Relaxed structures from a DFT study of N at the coincidence interface of Ru(0001) with Si-terminated 3C-SiC(111)

They can include metastable forms and reference structures, such as a clean host or a free molecule. Learned potentials proposed many of the starting structures, and made any amorphous part.

A slab (C36NRu84Si36, net moment 5.7 μB), relaxed in r2SCAN with the first 30 atoms held:
157
Lattice="8.1126 4.6838 0 -8.1126 4.6838 0 0 0 35.72" pbc="T T F"
Si 0.049 0.054 14.022
Si -2.673 1.611 14.022
Si 2.736 1.611 14.022
Si -5.365 3.158 14.022
Si 0.044 3.159 14.022
Si 5.453 3.158 14.022
Si -2.655 4.737 14.022
Si 2.754 4.737 14.022
Si 0.032 6.295 14.022
C 0.943 1.608 14.496
C -1.761 6.291 14.496
C 3.647 6.291 14.496
C -1.761 3.169 14.671
C 3.648 3.169 14.671
C -4.466 4.73 14.707
C 0.943 4.73 14.707
C 6.351 4.73 14.707
C 0.943 7.853 14.671
Ru -1.768 1.61 16.535
Ru -5.817 3.943 16.535
Ru -0.408 3.943 16.535
Ru 5 3.943 16.535
Ru -3.108 3.953 16.535
Ru 2.301 3.953 16.535
Ru -4.472 6.295 16.535
Ru 0.937 6.294 16.535
Ru -0.404 8.637 16.535
Ru 0.943 1.608 16.589
Ru -1.761 6.291 16.589
Ru 3.647 6.291 16.589
N -6.266 4.727 5.469
Si -2.647 1.631 6.43
Si 2.718 4.729 6.43
Si -2.648 7.829 6.43
Si 0.041 3.17 6.545
Si -5.496 3.393 6.508
Si -7.81 4.729 6.508
Si -2.663 4.729 6.546
Si -5.496 6.065 6.507
Si 0.043 6.291 6.546
C 3.608 3.098 6.925
C 6.433 4.729 6.925
C 3.608 6.361 6.921
C -1.762 3.167 7.099
C 0.945 4.73 7.1
C -1.761 6.292 7.093
C 0.913 1.661 7.218
C -4.404 4.729 7.225
C 0.914 7.799 7.224
Si 3.633 3.143 8.914
Si 6.382 4.729 8.915
Si 3.633 6.316 8.909
Si -1.764 3.164 9.004
Si 0.949 4.73 9.005
Si -1.763 6.296 8.998
Si 0.935 1.622 9.061
Si -4.448 4.73 9.069
Si 0.935 7.838 9.068
C 4.547 4.732 9.487
C -0.868 1.601 9.614
C -3.564 3.15 9.615
C 1.856 3.173 9.614
C -6.27 4.733 9.647
C -0.862 4.733 9.605
C -3.559 6.306 9.615
C 1.862 6.284 9.615
C -0.874 7.855 9.614
Si -0.865 1.601 11.509
Si -3.566 3.154 11.51
Si 1.854 3.17 11.509
Si -6.27 4.733 11.53
Si -0.861 4.733 11.505
Si 4.547 4.733 11.458
Si -3.561 6.303 11.509
Si 1.859 6.287 11.51
Si -0.87 7.855 11.509
C 0.028 0.034 12.122
C -2.653 1.596 12.108
C 2.764 1.608 12.122
C -5.371 3.18 12.122
C 0.037 3.181 12.109
C 5.439 3.192 12.108
C -2.674 4.717 12.109
C 2.748 4.718 12.107
C 0.059 6.291 12.109
Ru -3.104 2.396 18.617
Ru -0.42 2.393 18.618
Ru 2.305 2.396 18.617
Ru -7.167 4.719 18.618
Ru -4.465 4.731 18.62
Ru -1.758 4.718 18.618
Ru 0.943 4.731 18.619
Ru 3.65 4.719 18.618
Ru 6.352 4.731 18.62
Ru -3.124 7.077 18.617
Ru -0.399 7.08 18.617
Ru 2.285 7.077 18.617
Ru -1.76 1.608 20.745
Ru -5.818 3.949 20.746
Ru -3.113 3.949 20.745
Ru -0.41 3.949 20.746
Ru 2.295 3.949 20.745
Ru 4.998 3.949 20.746
Ru -4.464 6.292 20.745
Ru 0.944 6.292 20.745
Ru -0.409 8.633 20.745
Ru 0.942 1.608 20.759
Ru -1.762 6.291 20.759
Ru 3.647 6.291 20.759
Ru -3.111 2.39 22.89
Ru -0.412 2.39 22.89
Ru 2.298 2.39 22.89
Ru -7.17 4.727 22.89
Ru -4.466 4.73 22.895
Ru -1.762 4.727 22.89
Ru 0.942 4.73 22.895
Ru 3.646 4.727 22.89
Ru 6.351 4.73 22.895
Ru -3.117 7.074 22.89
Ru -0.406 7.073 22.89
Ru 2.292 7.074 22.89
Ru -1.761 1.609 25.027
Ru 0.943 1.608 25.026
Ru -5.818 3.949 25.027
Ru -3.112 3.949 25.027
Ru -0.409 3.949 25.027
Ru 2.296 3.95 25.027
Ru 4.999 3.949 25.027
Ru -4.465 6.293 25.027
Ru -1.761 6.291 25.026
Ru 0.943 6.293 25.027
Ru 3.647 6.291 25.026
Ru -0.408 8.633 25.027
Ru -3.111 2.389 27.163
Ru -0.407 2.39 27.163
Ru 2.297 2.389 27.163
Ru -7.167 4.732 27.163
Ru -4.463 4.732 27.165
Ru -1.759 4.732 27.163
Ru 0.946 4.732 27.165
Ru 3.649 4.731 27.163
Ru 6.354 4.732 27.165
Ru -3.111 7.074 27.163
Ru -0.407 7.073 27.163
Ru 2.298 7.074 27.163
Ru -1.758 1.61 29.209
Ru 0.945 1.609 29.211
Ru -3.11 3.95 29.209
Ru -5.816 3.951 29.209
Ru -0.407 3.951 29.209
Ru 2.298 3.95 29.209
Ru 5.001 3.951 29.209
Ru -4.462 6.294 29.209
Ru -1.759 6.293 29.211
Ru 0.946 6.294 29.209
Ru 3.649 6.293 29.211
Ru -0.406 8.634 29.209

A slab (C36NRu84Si36, net moment 8.7 μB), relaxed in r2SCAN with the first 30 atoms held:
157
Lattice="8.1126 4.6838 0 -8.1126 4.6838 0 0 0 35.72" pbc="T T F"
Si 0.049 0.054 14.022
Si -2.673 1.611 14.022
Si 2.736 1.611 14.022
Si -5.365 3.158 14.022
Si 0.044 3.159 14.022
Si 5.453 3.158 14.022
Si -2.655 4.737 14.022
Si 2.754 4.737 14.022
Si 0.032 6.295 14.022
C 0.943 1.608 14.496
C -1.761 6.291 14.496
C 3.647 6.291 14.496
C -1.761 3.169 14.671
C 3.648 3.169 14.671
C -4.466 4.73 14.707
C 0.943 4.73 14.707
C 6.351 4.73 14.707
C 0.943 7.853 14.671
Ru -1.768 1.61 16.535
Ru -5.817 3.943 16.535
Ru -0.408 3.943 16.535
Ru 5 3.943 16.535
Ru -3.108 3.953 16.535
Ru 2.301 3.953 16.535
Ru -4.472 6.295 16.535
Ru 0.937 6.294 16.535
Ru -0.404 8.637 16.535
Ru 0.943 1.608 16.589
Ru -1.761 6.291 16.589
Ru 3.647 6.291 16.589
Si 0.041 0.046 6.496
Si -2.661 1.608 6.496
Si 2.747 1.608 6.496
Si -5.367 3.17 6.496
Si 0.042 3.17 6.496
Si 5.45 3.17 6.496
Si -2.663 4.729 6.496
Si 2.745 4.729 6.496
Si 0.043 6.291 6.496
C 0.943 1.608 7.087
C -1.761 3.169 7.092
C 3.648 3.169 7.092
C -4.465 4.73 7.093
C 0.943 4.73 7.093
C 6.352 4.73 7.093
C -1.761 6.292 7.087
C 3.648 6.292 7.087
C 0.943 7.853 7.092
Si 0.943 1.608 8.992
Si -1.761 3.169 8.998
Si 3.648 3.169 8.998
Si -4.465 4.73 8.999
Si 0.943 4.73 8.999
Si 6.352 4.73 8.999
Si -1.761 6.292 8.992
Si 3.648 6.292 8.992
Si 0.943 7.853 8.998
C -0.855 1.608 9.606
C -3.565 3.165 9.605
C 1.843 3.165 9.605
C -6.27 4.734 9.606
C -0.862 4.734 9.606
C 4.546 4.734 9.605
C -3.56 6.292 9.606
C 1.849 6.292 9.606
C -0.861 7.849 9.605
Si -0.856 1.608 11.506
Si -3.565 3.166 11.505
Si 1.843 3.166 11.505
Si -6.27 4.733 11.506
Si -0.861 4.733 11.506
Si 4.547 4.733 11.506
Si -3.56 6.292 11.506
Si 1.849 6.292 11.506
Si -0.861 7.85 11.506
C 0.032 0.034 12.114
C -2.647 1.605 12.114
C 2.762 1.606 12.114
C -5.372 3.184 12.114
C 0.036 3.184 12.114
C 5.445 3.184 12.114
C -2.672 4.718 12.114
C 2.736 4.718 12.114
C 0.058 6.29 12.114
Ru -3.104 2.397 18.618
Ru -0.418 2.393 18.618
Ru 2.306 2.396 18.617
Ru -7.166 4.72 18.61
Ru -4.465 4.731 18.62
Ru -1.757 4.719 18.618
Ru 0.945 4.73 18.621
Ru 3.651 4.719 18.618
Ru 6.354 4.731 18.621
Ru -3.121 7.078 18.618
Ru -0.398 7.081 18.617
Ru 2.286 7.078 18.617
Ru -1.758 1.61 20.741
Ru -3.111 3.95 20.745
Ru -0.406 3.95 20.747
Ru 2.296 3.95 20.745
Ru 5.003 3.95 20.747
Ru -4.461 6.293 20.741
Ru 0.947 6.293 20.741
Ru 0.946 1.609 20.766
Ru -5.816 3.952 20.753
Ru -1.759 6.295 20.759
Ru 3.65 6.295 20.76
Ru -0.406 8.636 20.752
Ru -3.108 2.393 22.887
Ru -0.409 2.393 22.896
Ru 2.302 2.393 22.895
Ru -7.166 4.73 22.881
Ru -4.46 4.732 22.9
Ru -1.758 4.729 22.886
Ru 0.946 4.73 22.893
Ru 3.65 4.729 22.886
Ru 6.353 4.732 22.899
Ru -3.111 7.077 22.887
Ru -0.404 7.075 22.894
Ru 2.297 7.075 22.895
Ru -1.757 1.611 25.014
Ru 0.947 1.613 25.026
Ru -0.406 3.948 25.029
Ru 2.302 3.948 25.029
Ru -5.811 3.951 25.027
Ru -3.111 3.956 25.029
Ru 5.007 3.955 25.028
Ru -4.461 6.295 25.014
Ru -1.753 6.296 25.027
Ru 0.947 6.296 25.013
Ru 3.648 6.296 25.027
Ru -0.406 8.635 25.027
Ru -7.163 4.735 27.112
Ru -3.114 2.397 27.158
Ru -0.397 2.392 27.176
Ru 2.297 2.391 27.176
Ru -4.462 4.731 27.179
Ru -1.755 4.735 27.16
Ru 0.95 4.727 27.161
Ru 3.654 4.734 27.159
Ru 6.363 4.731 27.179
Ru -3.098 7.082 27.158
Ru -0.404 7.082 27.176
Ru 2.304 7.082 27.176
Ru -1.819 1.65 29.199
Ru -3.121 3.947 29.215
Ru -0.389 3.945 29.217
Ru 2.289 3.944 29.215
Ru 5.02 3.947 29.215
Ru 0.95 6.221 29.198
Ru -4.392 6.335 29.199
Ru -1.754 6.312 29.218
Ru 3.653 6.312 29.219
Ru 0.95 1.697 29.28
Ru -5.737 3.913 29.276
Ru -0.478 8.594 29.277
N -7.164 4.732 30.249
